Relaxed structures: amorphous B46N46C8 at 3.017 g/cm³

A learned potential made each cell by melting and quenching, and DFT then relaxed it at 0 K.

A cell of the glass, at a fixed density (46 B, 8 C and 46 N atoms), relaxed in r2SCAN+rVV10:
100
Lattice="8.7989 0 0 0 8.7989 0 0 0 8.7989" pbc="T T T"
N 5.832 4.004 0.073
B 2.126 4.757 0.176
C 1.954 7.449 0.29
B 8.342 8.74 0.256
N 1.186 8.798 0.256
N 3.495 5.073 0.365
N 3.37 7.556 0.526
N 7.821 7.32 0.595
N 5.503 8.696 0.659
B 6.22 7.452 0.769
N 0.833 5.262 0.889
B 4.048 8.727 0.863
B 1.819 1.08 1.047
B 8.289 2.382 0.987
N 7.743 0.994 1.231
B 3.92 6.295 1.179
N 1.025 2.263 1.319
N 5.458 6.407 1.332
N 3.233 1.03 1.376
B 6.163 0.91 1.479
N 5.365 2.195 1.579
B 6.02 3.522 1.602
B 1.407 6.519 1.573
B 3.925 2.215 1.797
N 7.629 3.425 1.861
B 8.619 4.636 1.948
B 8.39 7.044 2.023
B 6.156 5.607 2.221
B 1.605 3.109 2.322
N 3.043 3.271 2.425
N 7.706 5.743 2.445
N 2.938 6.071 2.523
B 7.858 0.718 2.703
N 5.387 4.446 2.704
N 6.37 0.348 2.97
B 3.33 4.623 3.044
N 0.676 3.991 3.124
N 8.345 8.11 3.097
B 8.069 3.251 3.316
B 3.036 7.209 3.551
B 0.736 7.399 3.572
N 8.087 1.813 3.689
B 5.562 1.072 3.885
N 1.971 8.07 3.866
B 7.068 8.108 3.911
B 7.649 5.679 3.977
B 5.7 3.922 4.093
N 4.322 7.496 4.138
N 6.614 6.734 4.236
N 5.266 2.401 4.338
N 7.277 4.164 4.285
C 4.529 0.053 4.373
B 1.133 4.713 4.445
B 5.29 6.449 4.442
B 2.721 2.855 4.638
N 2.666 4.421 4.566
N 0.308 6.151 4.577
N 1.641 1.893 4.819
N 3.61 0.79 4.872
C 7.717 1.441 4.909
B 2.136 0.371 4.998
N 4.962 5.081 5.003
C 4.041 2.181 5.089
N 7.327 0.214 5.188
B 7.806 3.876 5.66
N 0.597 3.997 5.701
B 0.763 2.477 5.783
B 3.552 5.007 5.776
N 7.876 2.336 5.912
B 0.015 6.588 6.033
B 5.455 4.812 6.42
N 3.175 6.297 6.536
N 7.537 7.161 6.534
C 1.835 8.456 6.578
B 4.297 2.46 6.74
C 6.997 4.705 6.694
B 7.109 8.605 6.659
C 6.777 6.157 6.8
N 4.284 3.985 6.935
B 1.039 4.626 6.929
B 4.339 7.071 6.895
N 4.453 8.538 6.972
B 3.13 0.41 7.063
C 5.624 0.391 7.134
N 5.474 6.224 7.122
N 0.883 1.915 7.208
N 0.63 5.992 7.212
B 1.961 6.963 7.203
N 5.574 1.796 7.296
B 0.862 0.432 7.433
B 8.206 1.927 7.36
N 3.181 1.795 7.473
N 8.097 0.422 7.609
B 2.041 2.561 7.663
N 1.808 3.953 7.847
B 7.314 4.431 8.232
B 6.231 2.663 8.255
N 7.704 2.825 8.397
B 4.484 4.44 8.356
B 8.539 5.751 8.633

A cell of the glass, at a fixed density (46 B, 8 C and 46 N atoms), relaxed in r2SCAN+rVV10:
100
Lattice="8.7989 0 0 0 8.7989 0 0 0 8.7989" pbc="T T T"
N 3.226 1.439 0.107
N 7.351 8.645 0.252
C 2.45 2.642 0.546
B 0.942 2.343 0.551
B 8.377 4.386 0.869
B 2.739 6.744 0.935
N 6.917 4.76 1.106
N 2.421 8.27 1.12
N 4.986 0.028 1.218
N 6.313 2.209 1.169
N 4.299 6.445 1.246
B 7.688 7.743 1.242
B 3.548 0.605 1.353
N 0.52 1.018 1.373
N 4.538 3.891 1.442
N 2.09 5.488 1.415
N 0.083 3.215 1.466
B 6.037 3.513 1.818
N 0.177 7.515 1.779
B 5.8 1.076 1.855
C 1.167 8.593 1.854
B 5.024 7.506 2.006
B 2.96 2.888 2.056
B 4.274 5.175 2.063
N 6.574 7.221 2.13
B 8.661 2.071 2.227
B 6.963 5.781 2.272
N 3.344 1.518 2.495
B 1.739 5.056 2.752
N 2.242 3.699 3.124
B 0.394 7.201 3.233
N 6.139 0.696 3.267
B 6.857 8.174 3.271
N 6.322 3.329 3.382
N 1.245 8.552 3.374
N 4.532 5.184 3.498
N 7.483 5.477 3.484
N 4.546 7.611 3.482
N 8.281 1.787 3.608
N 1.149 6.005 3.636
C 3.745 1.302 3.83
B 6.677 1.918 3.962
B 7.375 4.26 4.003
B 4.824 0.129 4.109
B 5.088 3.93 4.082
N 8.006 8 4.098
B 0.105 0.507 4.2
N 4.083 2.67 4.349
B 4.5 6.411 4.278
B 2.806 3.435 4.391
B 2.084 8.408 4.596
N 2.795 0.777 4.858
B 8.621 2.408 4.924
C 1.21 5.951 5.082
N 7.944 3.667 5.261
N 6.27 1.935 5.517
B 7.991 7.654 5.538
N 0.316 1.277 5.591
B 4.808 2.613 5.64
N 5.405 4.054 5.648
C 1.745 7.232 5.645
N 4.893 0.053 5.674
N 2.44 3.871 5.707
C 1.353 4.725 5.835
N 4.508 6.376 5.772
C 0.272 6.708 5.969
B 3.541 0.709 6.123
B 6.695 3.303 6.118
B 6.119 0.639 6.332
C 0.103 4.279 6.323
B 4.879 5.165 6.428
N 7.107 8.263 6.443
B 4.53 7.683 6.569
N 3.849 2.143 6.696
B 2.862 3.245 6.883
B 0.586 1.134 7.005
B 2.391 7.236 7.019
B 8.588 5.645 7.103
N 3.196 8.456 7.187
B 6.663 7.19 7.326
B 8.567 3.538 7.625
N 7.215 5.951 7.553
N 6.935 3.461 7.672
N 5.711 1.119 7.819
N 0.955 0.037 7.91
N 5.304 7.454 7.887
B 4.424 1.957 8.048
N 0.246 2.163 7.986
N 4.969 4.996 7.965
B 6.499 4.886 8.249
N 2.728 6.32 8.168
B 2.379 0.166 8.391
N 2.793 3.714 8.352
B 6.173 2.375 8.49
N 0.381 4.826 8.509
B 4.431 6.308 8.522
B 4.352 3.779 8.721
B 5.809 8.709 8.694
B 8.647 0.568 8.791
B 1.936 5.019 8.752

A cell of the glass, at a fixed density (46 B, 8 C and 46 N atoms), relaxed in r2SCAN+rVV10:
100
Lattice="8.7989 0 0 0 8.7989 0 0 0 8.7989" pbc="T T T"
B 4.426 5.223 0.019
B 3.827 0.039 0.214
N 6.522 2.134 0.401
B 6.982 5.229 0.42
N 5.635 5.929 0.448
N 2.673 0.827 0.741
B 5.329 2.869 0.681
N 6.607 8.405 0.821
C 1.316 7.848 0.883
N 0.269 8.738 0.862
N 3.069 5.467 1.009
B 7.945 7.615 0.971
N 0.835 4.258 1.147
B 6.867 1.084 1.336
B 5.519 7.186 1.255
N 4.124 7.818 1.326
B 2.154 4.495 1.718
N 7.199 4.625 1.927
B 0.236 0.927 2.048
N 4.907 3.081 1.99
B 3.067 6.745 1.99
N 1.699 7.326 2.028
C 2.709 0.933 2.051
B 8.583 4.105 2.092
N 8.182 6.972 2.343
B 4.012 0.085 2.361
N 7.767 1.416 2.45
B 5.987 3.801 2.744
C 1.576 1.394 2.791
B 7.188 6.026 2.814
N 5.846 6.843 2.762
N 2.5 4.02 3.039
B 4.017 3.521 3.126
B 0.63 7.082 3.079
N 4.988 0.331 3.29
B 4.713 6.049 3.305
N 3.374 6.431 3.419
N 0.101 3.566 3.477
B 5.973 8.106 3.52
B 1.486 2.872 3.616
N 5.062 4.724 3.554
B 7.784 2.449 3.7
B 2.476 5.309 4.048
N 6.518 3.162 4.115
N 1.018 5.922 4.192
B 1.622 0.698 4.281
N 3.951 2.607 4.253
N 7.364 5.556 4.292
B 4.345 1.166 4.414
N 0.653 8.346 4.432
B 8.725 4.795 4.519
N 6.917 8.054 4.648
B 6.133 4.601 4.693
N 3.03 0.423 4.974
N 7.873 1.658 5.019
B 8.163 0.171 5.076
B 7.464 6.762 5.106
N 1.375 2.165 5.187
B 6.426 2.082 5.322
B 0.973 7.073 5.287
B 3.508 3.359 5.362
N 2.902 4.682 5.373
N 5.357 0.987 5.478
B 3.402 7.86 5.473
N 4.721 7.386 5.728
B 5.869 8.404 5.791
B 0.023 2.52 5.942
B 2.435 1.483 6.027
N 8.536 4.098 5.952
N 5.623 4.97 6.128
N 2.262 7.127 6.127
C 8.468 7.005 6.317
B 4.801 6.125 6.468
N 3.581 2.418 6.558
B 2.606 5.475 6.585
C 8.15 8.429 6.671
B 4.902 1.557 6.811
N 6.121 2.563 6.766
N 6.755 8.454 7.018
C 8.077 4.698 7.059
N 1.745 0.691 7.237
B 5.764 3.933 7.159
B 0.183 0.721 7.334
B 2.036 8.035 7.312
N 8.557 2.069 7.441
C 8.284 6.112 7.435
N 3.808 5.904 7.561
N 1.648 5.125 7.693
B 3.484 3.084 7.823
B 7.211 2.54 7.913
C 4.709 0.498 7.991
N 7.281 4.152 8.038
B 6.08 8.653 8.2
N 4.708 3.763 8.346
B 1.986 1.514 8.493
N 2.244 2.908 8.507
B 2.518 6.046 8.511
B 1.367 4.048 8.559
N 1.876 7.395 8.559
N 7.945 6.379 8.688

A cell of the glass, at a fixed density (46 B, 8 C and 46 N atoms), relaxed in r2SCAN+rVV10:
100
Lattice="8.7989 0 0 0 8.7989 0 0 0 8.7989" pbc="T T T"
N 1.145 1.971 0.028
B 5.822 6.631 0.286
N 3.302 0.683 0.401
B 2.651 2.106 0.396
B 4.734 0.609 0.507
N 7.872 0.959 0.518
N 6.631 5.238 0.563
C 3.353 6.691 0.612
B 1.199 5.582 0.803
N 6.874 7.477 0.91
B 0.436 1.133 0.999
B 7.724 6.245 1.017
N 1.173 8.484 1.097
N 4.714 3.832 1.202
N 0.827 4.283 1.204
N 4.585 6.702 1.153
B 6.993 0.126 1.316
N 2.356 6.185 1.386
B 2.694 8.794 1.46
N 5.571 0.644 1.607
B 5.803 4.612 1.615
N 2.759 2.584 1.853
B 3.782 3.419 2.228
B 0.554 8.447 2.445
N 0.688 1.405 2.487
N 7.929 6.199 2.498
B 0.643 4.223 2.6
B 4.856 6.526 2.7
B 7.075 7.447 2.665
N 7.854 8.693 2.667
N 3.383 8.76 2.746
B 1.951 1.921 2.821
B 4.889 0.329 2.865
B 2.252 6.264 2.913
C 8.033 3.741 2.996
N 5.886 5.086 3.036
C 7.371 2.561 3.168
B 8.232 1.235 3.292
C 7.432 5.12 3.261
N 3.631 6.315 3.446
N 5.733 7.633 3.387
C 1.336 7.643 3.479
N 1.494 5.038 3.644
N 3.834 3.724 3.752
B 2.688 8.159 3.884
N 5.059 1.442 3.986
B 6.119 2.506 3.95
N 2.319 1.822 4.206
B 5.113 4.558 4.318
B 3.767 2.303 4.425
B 2.534 4.225 4.382
N 0.417 7.272 4.488
N 7.92 5.217 4.612
B 0.488 5.86 4.806
B 3.82 6.499 4.841
B 5.781 7.672 4.908
N 8.667 0.84 4.952
N 6.059 3.593 5.045
B 1.349 1.388 5.144
B 8.329 8.116 5.086
N 3.127 7.78 5.334
N 4.74 5.568 5.398
B 4.987 0.991 5.501
B 7.455 4.27 5.588
B 7.807 1.809 5.705
N 7.05 7.613 5.692
C 4.546 8.269 5.742
N 8.353 3.085 5.842
N 2.33 3.94 5.797
N 4.152 2.263 5.899
N 6.351 1.504 6.248
B 5.434 3.015 6.264
N 1.209 6.092 6.333
B 0.915 3.304 6.364
N 1.665 1.856 6.493
B 2.989 2.674 6.708
B 6.815 6.59 6.705
B 2.182 5.013 6.848
B 2.009 7.438 6.77
B 4.773 5.398 6.932
N 7.512 5.283 6.951
B 4.648 7.857 7.286
B 0.189 5.512 7.365
N 1.061 8.472 7.444
N 5.433 3.991 7.47
N 3.401 5.582 7.462
N 5.608 6.664 7.541
B 1.258 1.077 7.625
C 6.192 1.2 7.62
N 0.934 4.192 7.586
C 3.235 7.01 7.861
N 5.31 0.32 7.988
N 3.316 2.913 8.141
B 6.861 4.386 8.08
N 7.702 3.233 8.491
B 7.219 1.942 8.576
B 4.445 3.596 8.56
N 0.275 6.354 8.741
B 0.785 7.77 8.673
B 0.4 3.416 8.79
